Relaxed surfaces of Mn2P (P-62m)

Miller indices refer to the conventional cell with roughly a = 6.0 Å, c = 3.4 Å. A slab's termination, or an adsorbate's site, needn't be the most stable one. Unless it was free, the lattice is the bulk crystal's, which may come from another functional.

A (11-21) slab (24 Mn and 12 P atoms, net moment 42.9 μB), relaxed in RPBE with the first 18 atoms held:
36
Lattice="6.9939 0 0 -1.1246 6.9029 0 0 0 22.1499" pbc="T T F"
P 4.11 1.991 5.907
P 1.304 4.376 5.907
Mn 6.031 3.593 6.209
Mn 2.577 6.531 6.209
Mn 6.058 0.951 6.518
Mn 1.66 1.953 6.521
Mn -0.036 6.132 6.518
P 4.776 5.617 6.822
Mn 3.332 3.919 6.927
P 2.445 0.155 8.144
P -0.24 2.438 8.144
Mn 4.397 1.754 8.384
Mn 1.024 4.622 8.384
Mn 5.408 4.238 8.695
Mn 3.313 6.019 8.695
Mn 0.025 0.03 8.809
Mn 1.742 2.049 9.235
P 3.22 3.787 9.252
P 5.152 0.535 10.38
P -0.301 5.171 10.38
Mn 6.409 2.728 10.634
Mn 1.662 6.764 10.634
Mn 3.805 2.34 10.958
Mn 1.698 4.131 10.958
Mn 4.269 5.02 11.075
P 1.598 1.88 11.455
Mn 0.11 0.13 11.564
Mn 4.861 0.77 12.812
P 5.111 3.2 12.757
Mn -0.021 4.922 12.812
P 2.337 5.559 12.757
Mn 2.715 3.194 13.169
Mn 2.182 0.537 13.271
Mn 0.179 2.24 13.271
Mn 4.431 5.211 13.701
P 0.011 0.013 13.983

A (11-21) slab with N added as an adsorbate (24 Mn, 1 N and 12 P atoms, net moment 42.5 μB), relaxed in RPBE with the first 18 atoms held:
37
Lattice="6.9939 0 0 -1.1246 6.9029 0 0 0 22.1499" pbc="T T F"
P 5.868 6.901 5.713
Mn 4.419 5.197 5.95
Mn 2.18 0.519 6.362
Mn 0.162 2.236 6.362
Mn 2.715 3.193 6.463
Mn 4.857 0.756 6.843
Mn -0.034 4.916 6.843
P 5.1 3.194 6.895
P 2.332 5.547 6.895
P 1.606 1.889 8.144
Mn 0.129 0.152 8.161
Mn 4.281 5.035 8.587
Mn 3.794 2.341 8.701
Mn 1.7 4.121 8.701
Mn 6.405 2.725 9.012
Mn 1.66 6.76 9.012
P 5.141 0.541 9.252
P -0.293 5.161 9.252
Mn 1.739 2.045 10.42
P 3.203 3.767 10.427
Mn 0.004 0.005 10.823
Mn 5.387 4.248 10.946
Mn 3.326 6 10.946
Mn 4.396 1.762 11.258
Mn 1.032 4.623 11.258
P 2.432 0.146 11.455
P -0.247 2.424 11.455
Mn 3.358 3.949 12.749
P 4.804 5.65 12.754
Mn 6.141 0.99 13.231
Mn 1.662 1.954 13.177
Mn -0.011 6.22 13.231
Mn 6.072 3.647 13.415
Mn 2.623 6.579 13.415
P 4.142 2.029 13.716
P 1.337 4.414 13.716
N 0.659 0.775 14.191

A (11-21) slab (24 Mn and 12 P atoms, net moment 42.5 μB), relaxed in RPBE with the first 18 atoms held:
36
Lattice="6.9939 0 0 -1.1246 6.9029 0 0 0 22.1499" pbc="T T F"
P 5.868 6.901 5.713
Mn 4.419 5.197 5.95
Mn 2.18 0.519 6.362
Mn 0.162 2.236 6.362
Mn 2.715 3.193 6.463
Mn 4.857 0.756 6.843
Mn -0.034 4.916 6.843
P 5.1 3.194 6.895
P 2.332 5.547 6.895
P 1.606 1.889 8.144
Mn 0.129 0.152 8.161
Mn 4.281 5.035 8.587
Mn 3.794 2.341 8.701
Mn 1.7 4.121 8.701
Mn 6.405 2.725 9.012
Mn 1.66 6.76 9.012
P 5.141 0.541 9.252
P -0.293 5.161 9.252
Mn 1.744 2.051 10.402
P 3.218 3.785 10.424
Mn 5.868 6.902 10.812
Mn 5.402 4.278 10.988
Mn 3.354 6.02 10.989
Mn 4.395 1.766 11.246
Mn 1.037 4.622 11.246
P 2.434 0.153 11.445
P -0.24 2.427 11.445
Mn 3.336 3.923 12.74
P 4.775 5.616 12.874
Mn 6.052 0.951 13.09
Mn 1.656 1.947 13.093
Mn -0.035 6.126 13.09
Mn 6.044 3.581 13.412
Mn 2.562 6.541 13.412
P 4.11 1.987 13.725
P 1.3 4.376 13.725
